Relaxed structures: P42/nmc Zn3P2(101) on Fm-3m Li2S(111)

1 cell of Zn3P2(101) on 8 of Li2S(111), with [010] along [10-1]; the film is strained by +0.1% and +0.1% in the plane and +0.0% along its normal. The learned potential PET-MAD placed the film on the substrate, for up to three pairs of terminations. DFT then relaxed up to 6 Å on each side of the interface, with the rest of the substrate held and the rest of the film rigid, and the same atoms of each slab alone.

The interface (96 Li, 64 P, 48 S and 96 Zn atoms), relaxed in r2SCAN+rVV10:
304
Lattice="8.0042 0 0 0 13.8636 0 0 0 57.6" pbc="T T F"
Li 0.004 0.002 6.957
Li 4.006 0.002 6.957
Li 2.005 3.468 6.957
Li 6.007 3.468 6.957
Li 0.004 6.934 6.957
Li 4.006 6.934 6.957
Li 2.005 10.399 6.957
Li 6.007 10.399 6.957
S 2.005 1.157 7.617
S 6.007 1.157 7.617
S 0.004 4.623 7.617
S 4.006 4.623 7.617
S 2.005 8.089 7.617
S 6.007 8.089 7.617
S 0.004 11.555 7.617
S 4.006 11.555 7.617
Li 0.004 2.313 8.462
Li 4.006 2.313 8.462
Li 2.005 5.779 8.462
Li 6.007 5.779 8.462
Li 0.004 9.245 8.462
Li 4.006 9.245 8.462
Li 2.005 12.711 8.462
Li 6.007 12.711 8.462
Li 2.002 1.155 10.074
Li 6.004 1.155 10.074
Li 0.001 4.621 10.074
Li 4.003 4.621 10.074
Li 2.002 8.086 10.074
Li 6.004 8.086 10.074
Li 0.001 11.553 10.074
Li 4.003 11.553 10.074
S 0.001 2.311 10.901
S 4.003 2.311 10.901
S 2.002 5.777 10.901
S 6.004 5.777 10.901
S 0.001 9.242 10.901
S 4.003 9.242 10.901
S 2.002 12.708 10.901
S 6.004 12.708 10.901
Li 0 0 11.701
Li 4.002 0 11.701
Li 2.001 3.466 11.701
Li 6.003 3.466 11.701
Li 0 6.932 11.701
Li 4.002 6.932 11.701
Li 2.001 10.398 11.701
Li 6.003 10.398 11.701
Li 0 2.311 13.335
Li 4.002 2.311 13.335
Li 2.001 5.777 13.335
Li 6.003 5.777 13.335
Li 0 9.242 13.335
Li 4.002 9.242 13.335
Li 2.001 12.708 13.335
Li 6.003 12.708 13.335
S 0 0 14.152
S 4.002 0 14.152
S 2.001 3.466 14.152
S 6.003 3.466 14.152
S 0 6.932 14.152
S 4.002 6.932 14.152
S 2.001 10.398 14.152
S 6.003 10.398 14.152
Li 2.001 1.155 14.969
Li 6.003 1.155 14.969
Li 0 4.621 14.969
Li 4.002 4.621 14.969
Li 2.001 8.087 14.969
Li 6.003 8.087 14.969
Li 0 11.553 14.969
Li 4.002 11.553 14.969
Li 0 0 16.603
Li 4.002 0 16.603
Li 2.001 3.466 16.603
Li 6.003 3.466 16.603
Li 0 6.932 16.603
Li 4.002 6.932 16.603
Li 2.001 10.398 16.603
Li 6.003 10.398 16.603
S 2.001 1.155 17.42
S 6.003 1.155 17.42
S 0 4.621 17.42
S 4.002 4.621 17.42
S 2.001 8.087 17.42
S 6.003 8.087 17.42
S 0 11.553 17.42
S 4.002 11.553 17.42
Li 0 2.311 18.237
Li 4.002 2.311 18.237
Li 2.001 5.777 18.237
Li 6.003 5.777 18.237
Li 0 9.242 18.237
Li 4.002 9.242 18.237
Li 2.001 12.708 18.237
Li 6.003 12.708 18.237
Li 2.001 1.155 19.871
Li 6.003 1.155 19.871
Li 0 4.621 19.871
Li 4.002 4.621 19.871
Li 2.001 8.087 19.871
Li 6.003 8.087 19.871
Li 0 11.553 19.871
Li 4.002 11.553 19.871
S 0 2.309 20.699
S 4.002 2.312 20.703
S 1.991 5.769 20.67
S 6.013 5.769 20.67
S 0 9.243 20.703
S 4.002 9.259 20.67
S 2 12.708 20.696
S 6.004 12.708 20.696
Li 4.001 0 21.503
Li 1.998 3.467 21.493
Li 6.005 3.467 21.493
Li -0.001 6.932 21.469
Li 4.002 6.939 21.454
Li 1.999 10.396 21.502
Li 6.004 10.396 21.502
Li 0 13.86 21.503
Li 8.003 2.292 23.147
Li 2.033 5.799 23.105
Li 5.969 5.799 23.105
Li 4.001 9.225 23.11
Li 1.999 12.702 23.146
Li 6.003 12.702 23.146
Li 4 2.317 23.166
Li 8.003 9.237 23.181
S 4.001 6.94 23.814
S 8.003 6.933 23.942
S 8.003 -0.001 23.971
S 2 3.468 23.977
S 6 3.467 23.977
S 2.002 10.392 23.985
S 6 10.393 23.985
S 4 13.858 23.965
Li 8.003 4.621 24.681
Li 4.001 11.553 24.749
Li 2 1.123 24.759
Li 6.001 1.122 24.758
Li 4 4.759 24.772
Li 2.137 8.047 24.807
Li 5.865 8.048 24.807
Li 8.003 11.572 24.764
Zn -0.001 6.889 26.381
Zn 1.888 3.423 26.543
Zn 6.112 3.423 26.54
Zn 1.984 10.519 26.602
Zn 6.019 10.519 26.602
Zn 8.003 0.004 26.739
Zn 4 13.824 26.676
P 2.027 1.162 27.227
P 5.974 1.162 27.225
P 4 4.591 27.203
P 8.002 4.681 27.176
P 4.001 11.513 27.224
P -0.001 11.559 27.238
P 1.914 8.126 27.275
P 6.087 8.126 27.274
Zn 4.001 8.965 28.142
Zn 5.561 6.046 28.239
Zn 2.45 6.051 28.245
Zn 4.003 2.529 28.286
Zn 8.003 8.901 28.414
Zn 8.003 4.458 29.508
Zn 4 11.86 29.528
Zn 1.716 1.007 29.563
Zn 6.288 1.005 29.56
Zn 0.002 11.848 29.56
P 8.002 2.342 30.476
P 1.971 5.747 30.54
P 6.029 5.751 30.538
P 4 9.223 30.489
P 2.012 12.709 30.537
P 5.991 12.706 30.533
P 4.003 2.242 30.556
P 0 9.312 30.68
Zn 4 6.941 31.046
Zn 8.003 6.994 31.065
Zn 2.05 10.243 31.2
Zn 5.951 10.241 31.196
Zn 2.266 3.547 31.408
Zn 5.734 3.555 31.408
Zn 4.007 0.147 31.509
Zn 7.995 2.19 32.801
Zn 1.73 12.647 32.911
Zn 6.272 12.647 32.904
Zn 1.971 5.96 33.108
Zn 6.024 5.96 33.111
Zn 3.997 9.19 33.25
Zn 8 9.262 33.322
P 4.001 0.007 33.822
P 8 0.099 33.794
P 1.979 3.491 33.78
P 6.024 3.497 33.78
P 3.997 6.889 33.752
P 7.999 6.955 33.804
P 2.022 10.439 33.769
P 5.974 10.44 33.765
Zn 2.268 1.319 34.721
Zn 5.729 1.325 34.723
Zn 3.998 4.359 34.706
Zn 4.005 11.744 34.744
Zn 0.001 4.398 34.765
Zn 0 7.219 36.141
Zn 4 7.178 36.082
Zn 1.733 10.252 36.131
Zn 6.277 10.25 36.122
Zn 7.999 13.7 36.096
P 4 4.62 37.042
P 4.004 11.483 37.044
P 8.003 11.575 37.017
P 1.979 1.131 37.081
P 6.027 1.139 37.081
P 0.001 4.685 37.095
P 2.022 8.078 37.069
P 5.978 8.079 37.066
Zn 4.001 2.314 37.524
Zn 0.004 2.383 37.593
Zn 2.025 5.616 37.741
Zn 5.978 5.611 37.736
Zn 2.266 12.788 37.939
Zn 5.734 12.796 37.939
Zn 4.007 9.389 38.04
Zn 7.995 11.432 39.331
Zn 1.73 8.025 39.441
Zn 6.272 8.025 39.435
Zn 1.971 1.338 39.639
Zn 6.024 1.337 39.642
Zn 3.997 4.568 39.78
Zn 8 4.639 39.852
P 3.997 2.267 40.282
P 7.999 2.332 40.334
P 2.022 5.817 40.299
P 5.974 5.818 40.296
P 8 9.34 40.324
P 1.979 12.732 40.311
P 6.024 12.739 40.311
P 4.001 9.249 40.353
Zn 3.998 13.6 41.236
Zn 4.005 7.121 41.274
Zn 2.268 10.56 41.252
Zn 5.729 10.567 41.253
Zn 0.001 13.639 41.295
Zn 4 2.556 42.612
Zn 7.999 9.078 42.626
Zn 0 2.597 42.671
Zn 1.733 5.63 42.662
Zn 6.277 5.628 42.652
P 8.003 6.952 43.547
P 0.001 0.062 43.625
P 2.022 3.456 43.6
P 5.978 3.457 43.596
P 4.004 6.861 43.575
P 1.979 10.372 43.612
P 6.027 10.38 43.611
P 4 13.862 43.573
Zn 0.004 11.625 44.123
Zn 4.001 11.555 44.055
Zn 2.025 0.994 44.272
Zn 5.978 0.989 44.267
Zn 2.266 8.166 44.47
Zn 5.734 8.174 44.47
Zn 4.007 4.767 44.571
Zn 7.995 6.81 45.862
Zn 1.73 3.403 45.972
Zn 6.272 3.402 45.966
Zn 1.971 10.579 46.17
Zn 6.024 10.579 46.172
Zn 7.999 0.033 46.303
Zn 3.996 13.833 46.268
P 3.997 11.522 46.696
P 2.036 1.213 46.84
P 5.958 1.215 46.839
P 7.998 4.711 46.782
P 1.973 8.112 46.82
P 6.027 8.116 46.821
P 3.994 4.605 46.904
P 8 11.604 46.86
Zn 2.257 5.939 47.815
Zn 5.74 5.934 47.81
Zn 3.999 8.946 47.802
Zn -0.001 9.027 47.839
Zn 4.004 2.486 47.936
Zn 4.005 11.952 48.949
Zn 8.001 4.339 49.019
Zn 1.453 0.818 49.088
Zn 6.547 0.814 49.084
Zn -0.001 12.044 49.17
P 4.002 9.191 50.149
P 1.94 5.797 50.179
P 6.056 5.801 50.174
P 0.001 9.321 50.171
P 2.091 12.689 50.228
P 5.914 12.688 50.236
P 3.996 2.313 50.307
P 7.998 2.329 50.289
Zn 3.998 6.874 50.308
Zn 8.001 7.037 50.383
Zn 2.038 10.313 50.353
Zn 5.967 10.309 50.353
Zn 2.074 3.516 50.504
Zn 5.918 3.521 50.501
Zn 4.004 0.089 50.715

The strained slab of P42/nmc Zn3P2(101) alone (64 P and 96 Zn atoms), relaxed in r2SCAN+rVV10:
160
Lattice="8.0042 0 0 0 13.8636 0 0 0 38.4" pbc="T T F"
Zn 8.003 6.856 7.162
Zn 1.921 3.425 7.395
Zn 6.077 3.426 7.393
Zn 1.963 10.488 7.541
Zn 6.04 10.489 7.542
Zn 4 13.782 7.503
Zn 8.002 0.052 7.553
P 3.999 4.625 7.573
P 8.002 4.63 7.594
P 2.045 1.144 7.691
P 5.955 1.144 7.687
P 1.918 8.107 7.659
P 6.085 8.108 7.66
P 4.001 11.489 7.72
P 0 11.608 7.711
Zn 4.001 8.814 8.686
Zn 4.001 2.604 8.847
Zn 2.546 6.118 8.793
Zn 5.455 6.118 8.791
Zn -0.001 8.826 8.953
Zn 6.274 1.008 10.05
Zn 8.001 4.455 9.966
Zn 4 11.838 10.039
Zn 1.728 1.009 10.054
Zn 0.002 11.874 10.054
P 8.001 2.342 10.984
P 1.966 5.734 11.046
P 6.033 5.738 11.045
P 4 9.197 11.008
P 4.002 2.239 11.09
P 2.015 12.707 11.065
P 5.987 12.706 11.06
P 0 9.306 11.196
Zn 3.999 6.919 11.619
Zn 8.002 6.987 11.597
Zn 5.95 10.249 11.7
Zn 2.053 10.251 11.704
Zn 2.265 3.534 11.923
Zn 5.733 3.542 11.923
Zn 4.006 0.135 12.024
Zn 7.994 2.178 13.315
Zn 1.729 12.635 13.425
Zn 6.27 12.634 13.419
Zn 1.97 5.947 13.623
Zn 6.023 5.947 13.626
Zn 3.996 9.177 13.764
Zn 7.999 9.249 13.836
P 7.999 0.086 14.308
P 1.978 3.478 14.294
P 6.023 3.485 14.295
P 3.996 6.876 14.266
P 7.998 6.942 14.318
P 2.021 10.426 14.283
P 5.973 10.427 14.28
P 4 13.858 14.336
Zn 2.267 1.306 15.235
Zn 5.728 1.312 15.237
Zn 3.997 4.346 15.22
Zn 0 4.385 15.279
Zn 4.003 11.731 15.258
Zn 3.999 7.165 16.596
Zn 1.732 10.239 16.645
Zn 6.276 10.237 16.636
Zn 7.998 13.687 16.61
Zn 8.003 7.206 16.655
P 8.002 11.562 17.531
P 1.978 1.118 17.596
P 6.026 1.126 17.595
P 3.999 4.608 17.557
P 0 4.672 17.609
P 2.02 8.065 17.583
P 5.976 8.067 17.58
P 4.003 11.47 17.559
Zn 4 2.301 18.039
Zn 0.002 2.371 18.107
Zn 2.024 5.603 18.255
Zn 5.977 5.599 18.25
Zn 2.265 12.775 18.454
Zn 5.733 12.783 18.453
Zn 4.006 9.376 18.555
Zn 7.994 11.419 19.846
Zn 6.27 8.012 19.95
Zn 1.729 8.012 19.956
Zn 1.97 1.325 20.153
Zn 6.023 1.325 20.156
Zn 3.996 4.555 20.295
Zn 7.999 4.627 20.367
P 3.996 2.254 20.797
P 7.998 2.319 20.849
P 2.021 5.804 20.814
P 5.973 5.805 20.81
P 7.999 9.328 20.839
P 1.978 12.72 20.825
P 6.023 12.726 20.825
P 4 9.236 20.867
Zn 4.003 7.108 21.789
Zn 2.267 10.548 21.766
Zn 5.728 10.554 21.768
Zn 0 13.626 21.81
Zn 3.997 13.587 21.751
Zn 3.999 2.543 23.127
Zn 7.998 9.065 23.141
Zn 8.003 2.584 23.186
Zn 1.732 5.617 23.176
Zn 6.276 5.615 23.167
P 0 0.05 24.14
P 2.02 3.443 24.114
P 5.976 3.444 24.111
P 4.003 6.848 24.089
P 8.002 6.94 24.062
P 1.978 10.36 24.126
P 6.026 10.368 24.126
P 3.999 13.849 24.088
Zn 4 11.543 24.57
Zn 0.002 11.612 24.638
Zn 2.024 0.981 24.786
Zn 5.977 0.976 24.781
Zn 2.265 8.153 24.984
Zn 5.733 8.161 24.984
Zn 4.006 4.754 25.085
Zn 7.994 6.797 26.376
Zn 1.729 3.39 26.487
Zn 6.27 3.39 26.48
Zn 1.97 10.566 26.684
Zn 6.023 10.566 26.687
Zn 7.998 0.02 26.817
Zn 3.995 13.82 26.783
P 3.996 11.51 27.21
P 7.997 4.698 27.296
P 1.971 8.1 27.335
P 6.026 8.103 27.336
P 2.035 1.2 27.354
P 5.957 1.202 27.353
P 3.993 4.592 27.418
P 7.999 11.592 27.375
Zn 2.256 5.926 28.329
Zn 5.739 5.921 28.324
Zn 3.998 8.934 28.316
Zn 8.002 9.014 28.353
Zn 4.003 2.474 28.451
Zn 8 4.326 29.533
Zn 4.004 11.939 29.463
Zn 1.452 0.805 29.602
Zn 6.546 0.801 29.598
Zn 8.002 12.031 29.684
P 1.939 5.784 30.693
P 6.055 5.788 30.688
P 4.001 9.178 30.663
P 0 9.308 30.685
P 2.09 12.676 30.742
P 3.995 2.3 30.822
P 7.997 2.316 30.803
Zn 3.997 6.861 30.822
P 5.913 12.675 30.75
Zn 8 7.025 30.897
Zn 2.037 10.301 30.867
Zn 5.966 10.296 30.867
Zn 2.073 3.503 31.018
Zn 5.917 3.508 31.016
Zn 4.003 0.076 31.23

The interface (96 Li, 64 P, 48 S and 96 Zn atoms), relaxed in r2SCAN+rVV10:
304
Lattice="8.0042 0 0 0 13.8636 0 0 0 57.6" pbc="T T F"
Li 0.004 0.002 6.943
Li 4.006 0.002 6.943
Li 2.005 3.468 6.943
Li 6.007 3.468 6.943
Li 0.004 6.934 6.943
Li 4.006 6.934 6.943
Li 2.005 10.399 6.943
Li 6.007 10.399 6.943
S 2.005 1.157 7.603
S 6.007 1.157 7.603
S 0.004 4.623 7.603
S 4.006 4.623 7.603
S 2.005 8.089 7.603
S 6.007 8.089 7.603
S 0.004 11.555 7.603
S 4.006 11.555 7.603
Li 0.004 2.313 8.448
Li 4.006 2.313 8.448
Li 2.005 5.779 8.448
Li 6.007 5.779 8.448
Li 0.004 9.245 8.448
Li 4.006 9.245 8.448
Li 2.005 12.711 8.448
Li 6.007 12.711 8.448
Li 2.002 1.155 10.059
Li 6.004 1.155 10.059
Li 0.001 4.621 10.059
Li 4.003 4.621 10.059
Li 2.002 8.086 10.059
Li 6.004 8.086 10.059
Li 0.001 11.553 10.059
Li 4.003 11.553 10.059
S 0.001 2.311 10.887
S 4.003 2.311 10.887
S 2.002 5.777 10.887
S 6.004 5.777 10.887
S 0.001 9.242 10.887
S 4.003 9.242 10.887
S 2.002 12.708 10.887
S 6.004 12.708 10.887
Li 0 0 11.687
Li 4.002 0 11.687
Li 2.001 3.466 11.687
Li 6.003 3.466 11.687
Li 0 6.932 11.687
Li 4.002 6.932 11.687
Li 2.001 10.398 11.687
Li 6.003 10.398 11.687
Li 0 2.311 13.321
Li 4.002 2.311 13.321
Li 2.001 5.777 13.321
Li 6.003 5.777 13.321
Li 0 9.242 13.321
Li 4.002 9.242 13.321
Li 2.001 12.708 13.321
Li 6.003 12.708 13.321
S 0 0 14.138
S 4.002 0 14.138
S 2.001 3.466 14.138
S 6.003 3.466 14.138
S 0 6.932 14.138
S 4.002 6.932 14.138
S 2.001 10.398 14.138
S 6.003 10.398 14.138
Li 2.001 1.155 14.955
Li 6.003 1.155 14.955
Li 0 4.621 14.955
Li 4.002 4.621 14.955
Li 2.001 8.087 14.955
Li 6.003 8.087 14.955
Li 0 11.553 14.955
Li 4.002 11.553 14.955
Li 0 0 16.589
Li 4.002 0 16.589
Li 2.001 3.466 16.589
Li 6.003 3.466 16.589
Li 0 6.932 16.589
Li 4.002 6.932 16.589
Li 2.001 10.398 16.589
Li 6.003 10.398 16.589
S 2.001 1.155 17.406
S 6.003 1.155 17.406
S 0 4.621 17.406
S 4.002 4.621 17.406
S 2.001 8.087 17.406
S 6.003 8.087 17.406
S 0 11.553 17.406
S 4.002 11.553 17.406
Li 0 2.311 18.223
Li 4.002 2.311 18.223
Li 2.001 5.777 18.223
Li 6.003 5.777 18.223
Li 0 9.242 18.223
Li 4.002 9.242 18.223
Li 2.001 12.708 18.223
Li 6.003 12.708 18.223
Li 2.001 1.155 19.856
Li 6.003 1.155 19.856
Li 0 4.621 19.856
Li 4.002 4.621 19.856
Li 2.001 8.087 19.856
Li 6.003 8.087 19.856
Li 0 11.553 19.856
Li 4.002 11.553 19.856
S 2 12.712 20.611
S 6.002 12.695 20.642
S 4.004 2.327 20.679
S 8.001 2.327 20.679
S 2 5.779 20.698
S 6.002 5.773 20.698
S 4.012 9.231 20.667
S 7.993 9.231 20.667
Li 2 3.457 21.493
Li 6.002 3.456 21.496
Li 4.003 6.941 21.484
Li 7.999 6.941 21.484
Li 2 10.417 21.456
Li 6.002 10.406 21.461
Li 0 13.849 21.475
Li 4 13.849 21.475
Li 1.999 12.72 23.046
Li 6.001 5.761 23.149
Li 0.033 9.303 23.117
Li 3.963 9.303 23.118
Li 6.001 12.736 23.105
Li 4.009 2.233 23.158
Li 7.992 2.233 23.158
Li 1.998 5.792 23.157
S 1.998 10.43 23.83
S 0.001 13.843 23.858
S 3.995 13.843 23.859
S 1.997 3.454 23.984
S 6 3.455 24.025
S 3.998 6.935 23.979
S 8.001 6.935 23.981
S 6 10.414 23.969
Li 0.006 4.605 24.739
Li 3.987 4.604 24.737
Li 5.998 8.103 24.682
Li 1.998 1.008 24.784
Li 1.995 8.248 24.773
Li 0.113 11.627 24.777
Li 3.882 11.627 24.777
Li 6 0.965 24.861
Zn 5.999 10.325 26.396
Zn 1.996 3.468 26.487
Zn 5.997 3.544 26.536
Zn 4.09 6.89 26.518
Zn 7.906 6.89 26.522
Zn 1.996 12.688 27.134
P 0.017 4.611 27.249
P 3.974 4.611 27.247
P 1.996 8.023 27.202
P 5.997 8.105 27.186
P 1.995 1.151 27.293
P 4.013 11.516 27.306
P 7.982 11.516 27.307
P 5.999 1.213 27.352
Zn 5.997 12.781 27.707
Zn 0.018 1.902 28.195
Zn 3.973 1.892 28.193
Zn 1.998 5.995 28.327
Zn 0.393 9.402 28.289
Zn 3.604 9.4 28.287
Zn 5.996 7.988 29.55
Zn 4.258 4.553 29.662
Zn 7.739 4.556 29.667
Zn 4.009 11.94 29.724
Zn 7.982 11.946 29.723
Zn 1.993 1.095 29.997
Zn 5.998 1.171 30.062
P 5.995 5.869 30.52
P 1.994 12.687 30.548
P 0.014 2.378 30.572
P 3.975 2.376 30.566
P 1.995 5.777 30.603
P 4.021 9.255 30.58
P 7.971 9.251 30.58
P 5.995 12.745 30.591
Zn 1.998 3.669 31.515
Zn 0.262 7.108 31.492
Zn 3.722 7.114 31.494
Zn 1.991 10.147 31.477
Zn 5.999 10.186 31.536
Zn 4.271 2.175 32.893
Zn 7.73 2.177 32.902
Zn 5.993 5.625 32.867
Zn 1.993 12.967 32.853
Zn 5.997 13.008 32.912
P 0.015 0.003 33.84
P 3.971 0.004 33.837
P 1.997 3.408 33.816
P 5.997 3.5 33.788
P 1.993 10.409 33.814
P 4.02 6.928 33.852
P 7.977 6.92 33.852
P 5.998 10.473 33.866
Zn 1.994 8.103 34.296
Zn 6.001 8.172 34.364
Zn 0.018 11.405 34.512
Zn 3.971 11.4 34.508
Zn 0.259 4.713 34.711
Zn 3.727 4.721 34.711
Zn 2 1.314 34.812
Zn 5.989 3.357 36.103
Zn 4.265 13.813 36.207
Zn 7.728 13.814 36.213
Zn 4.017 7.126 36.413
Zn 7.968 7.127 36.41
Zn 1.99 10.356 36.552
Zn 5.993 10.428 36.624
P 1.994 1.174 37.124
P 5.994 1.266 37.096
P 4.017 4.664 37.082
P 7.977 4.657 37.082
P 1.991 8.055 37.054
P 5.993 8.121 37.106
P 0.016 11.605 37.071
P 3.967 11.607 37.067
Zn 0.262 2.486 38.023
Zn 3.722 2.492 38.025
Zn 1.991 5.525 38.008
Zn 1.998 12.91 38.046
Zn 5.999 5.564 38.067
Zn 5.993 1.003 39.398
Zn 1.993 8.345 39.384
Zn 5.997 8.386 39.443
Zn 4.271 11.417 39.424
Zn 7.73 11.419 39.433
P 1.993 5.787 40.345
P 1.997 12.649 40.347
P 5.997 12.741 40.319
P 4.02 2.306 40.383
P 7.977 2.297 40.383
P 5.998 5.851 40.397
P 0.015 9.244 40.371
P 3.971 9.246 40.368
Zn 1.994 3.481 40.827
Zn 6.001 3.55 40.895
Zn 0.018 6.783 41.043
Zn 3.971 6.778 41.038
Zn 0.259 0.091 41.241
Zn 3.727 0.099 41.241
Zn 2 10.555 41.342
Zn 5.989 12.598 42.633
Zn 4.265 9.191 42.737
Zn 7.728 9.192 42.744
Zn 4.017 2.504 42.944
Zn 7.968 2.504 42.941
Zn 1.99 5.734 43.083
Zn 5.993 5.806 43.154
P 4.017 0.042 43.613
P 7.977 0.035 43.613
P 1.991 3.433 43.584
P 5.993 3.499 43.636
P 0.016 6.983 43.601
P 3.967 6.984 43.598
P 5.994 10.507 43.626
P 1.994 10.415 43.655
Zn 1.991 0.903 44.539
Zn 5.999 0.942 44.598
Zn 1.998 8.288 44.576
Zn 0.262 11.727 44.554
Zn 3.722 11.733 44.555
Zn 1.993 3.722 45.914
Zn 5.993 10.244 45.928
Zn 5.997 3.763 45.974
Zn 4.271 6.795 45.955
Zn 7.73 6.796 45.964
P 5.993 8.127 46.79
P 1.998 1.186 46.866
P 6 1.25 46.887
P 0.027 4.657 46.882
P 3.958 4.661 46.879
P 1.988 8.02 46.93
P 4.022 11.518 46.889
P 7.964 11.517 46.889
Zn 1.993 12.74 47.29
Zn 5.995 12.846 47.431
Zn 3.998 1.985 47.746
Zn 8.002 1.992 47.742
Zn 0.25 9.343 47.821
Zn 3.741 9.337 47.814
Zn 2.003 5.904 47.974
Zn 5.998 7.787 49.026
Zn 4.51 4.444 49.138
Zn 7.489 4.445 49.143
Zn 0.006 12.325 49.153
Zn 3.991 12.328 49.155
Zn 1.994 1.058 49.67
P 0.014 2.372 50.159
P 3.978 2.373 50.159
P 4.06 9.275 50.224
P 7.928 9.273 50.23
P 1.999 12.663 50.23
P 6.002 12.793 50.177
P 1.993 5.783 50.379
P 5.994 5.86 50.386
Zn 1.992 10.298 50.397
Zn 5.998 1.244 50.529
Zn 0.088 7.006 50.59
Zn 3.9 7.007 50.589
Zn 5.994 10.501 50.583
Zn 1.997 3.537 50.726

The strained slab of P42/nmc Zn3P2(101) alone (64 P and 96 Zn atoms), relaxed in r2SCAN+rVV10:
160
Lattice="8.0042 0 0 0 13.8636 0 0 0 38.4" pbc="T T F"
Zn 5.993 10.343 7.203
Zn 4.072 6.902 7.335
Zn 7.916 6.901 7.339
Zn 1.99 3.435 7.351
Zn 1.991 12.672 7.413
Zn 5.993 3.575 7.505
P 1.992 8.067 7.506
P 5.994 8.104 7.546
P 1.994 1.121 7.708
P 5.999 1.219 7.686
P 0.036 4.631 7.684
P 3.946 4.632 7.679
P 4.002 11.532 7.741
P 7.984 11.532 7.741
Zn 5.992 12.819 8.198
Zn 3.994 1.542 8.754
Zn 8.001 1.545 8.758
Zn 0.508 9.471 8.782
Zn 3.473 9.472 8.783
Zn 1.995 6.122 8.865
Zn 5.99 7.996 9.951
Zn 4.255 4.56 10.092
Zn 7.733 4.561 10.097
Zn 3.999 11.953 10.158
Zn 7.988 11.956 10.156
Zn 1.993 1.086 10.501
Zn 5.996 1.171 10.617
P 0.011 2.393 11.039
P 3.975 2.393 11.034
P 5.992 5.886 10.988
P 4.02 9.25 11.042
P 7.966 9.245 11.041
P 1.991 12.675 11.031
P 1.993 5.781 11.106
P 5.994 12.729 11.062
Zn 1.995 3.666 11.989
Zn 0.259 7.105 11.966
Zn 3.719 7.111 11.968
Zn 1.988 10.145 11.951
Zn 5.995 10.184 12.01
Zn 5.989 5.623 13.341
Zn 1.99 12.964 13.327
Zn 4.267 2.173 13.367
Zn 7.727 2.175 13.376
Zn 5.994 13.005 13.386
P 0.012 0 14.314
P 3.968 0.002 14.311
P 1.994 3.405 14.289
P 5.993 3.497 14.262
P 4.017 6.925 14.326
P 7.973 6.917 14.326
P 1.99 10.407 14.288
P 5.995 10.471 14.34
Zn 1.991 8.1 14.77
Zn 5.998 8.17 14.838
Zn 0.015 11.402 14.986
Zn 3.968 11.398 14.981
Zn 0.256 4.711 15.184
Zn 3.724 4.718 15.184
Zn 1.997 1.311 15.285
Zn 5.985 3.354 16.576
Zn 4.262 13.811 16.68
Zn 7.724 13.811 16.686
Zn 4.014 7.123 16.887
Zn 7.965 7.124 16.884
Zn 1.987 10.354 17.026
Zn 5.99 10.425 17.097
P 1.987 8.053 17.527
P 0.013 11.603 17.544
P 3.964 11.604 17.541
P 1.991 1.171 17.598
P 5.99 1.263 17.569
P 4.014 4.661 17.556
P 7.973 4.655 17.556
P 5.989 8.118 17.579
Zn 0.259 2.483 18.497
Zn 3.719 2.489 18.498
Zn 1.988 5.522 18.482
Zn 5.995 5.561 18.54
Zn 1.995 12.907 18.519
Zn 5.989 1 19.871
Zn 1.99 8.342 19.857
Zn 5.994 8.383 19.916
Zn 4.267 11.414 19.897
Zn 7.727 11.416 19.907
P 1.99 5.784 20.818
P 0.012 9.242 20.845
P 3.968 9.243 20.841
P 1.994 12.647 20.82
P 5.993 12.739 20.793
P 4.017 2.303 20.856
P 7.973 2.295 20.857
P 5.995 5.849 20.871
Zn 1.991 3.478 21.3
Zn 5.998 3.547 21.369
Zn 0.015 6.78 21.517
Zn 3.968 6.775 21.512
Zn 0.256 0.088 21.715
Zn 3.724 0.096 21.715
Zn 1.997 10.553 21.816
Zn 5.985 12.596 23.107
Zn 4.262 9.189 23.211
Zn 7.724 9.189 23.217
Zn 4.014 2.501 23.418
Zn 7.965 2.502 23.415
Zn 1.987 5.732 23.556
Zn 5.99 5.803 23.628
P 4.014 0.039 24.087
P 7.973 0.033 24.087
P 1.987 3.43 24.058
P 5.989 3.496 24.11
P 0.013 6.981 24.075
P 3.964 6.982 24.072
P 1.991 10.412 24.128
P 5.99 10.504 24.1
Zn 1.988 0.9 25.012
Zn 1.995 8.285 25.05
Zn 0.259 11.724 25.027
Zn 3.719 11.731 25.029
Zn 5.995 0.939 25.071
Zn 1.99 3.72 26.388
Zn 5.994 3.761 26.447
Zn 4.267 6.792 26.428
Zn 7.727 6.794 26.437
Zn 5.989 10.242 26.402
P 1.995 1.183 27.34
P 5.99 8.124 27.263
P 5.997 1.247 27.36
P 0.024 4.654 27.355
P 3.955 4.658 27.352
P 1.985 8.017 27.404
P 4.018 11.516 27.363
P 7.961 11.514 27.363
Zn 1.99 12.737 27.764
Zn 5.992 12.843 27.905
Zn 3.995 1.983 28.219
Zn 7.999 1.989 28.216
Zn 0.247 9.34 28.294
Zn 3.737 9.334 28.287
Zn 2 5.901 28.447
Zn 5.995 7.784 29.499
Zn 4.506 4.442 29.611
Zn 7.485 4.443 29.616
Zn 0.003 12.322 29.627
Zn 3.988 12.325 29.628
Zn 1.99 1.056 30.143
P 0.011 2.369 30.633
P 3.975 2.37 30.632
P 4.057 9.272 30.697
P 7.925 9.27 30.704
P 1.996 12.661 30.704
P 5.999 12.791 30.651
P 1.99 5.781 30.853
P 5.991 5.858 30.859
Zn 1.989 10.296 30.871
Zn 5.995 1.241 31.002
Zn 0.085 7.003 31.064
Zn 3.897 7.004 31.063
Zn 5.99 10.498 31.057
Zn 1.994 3.534 31.2
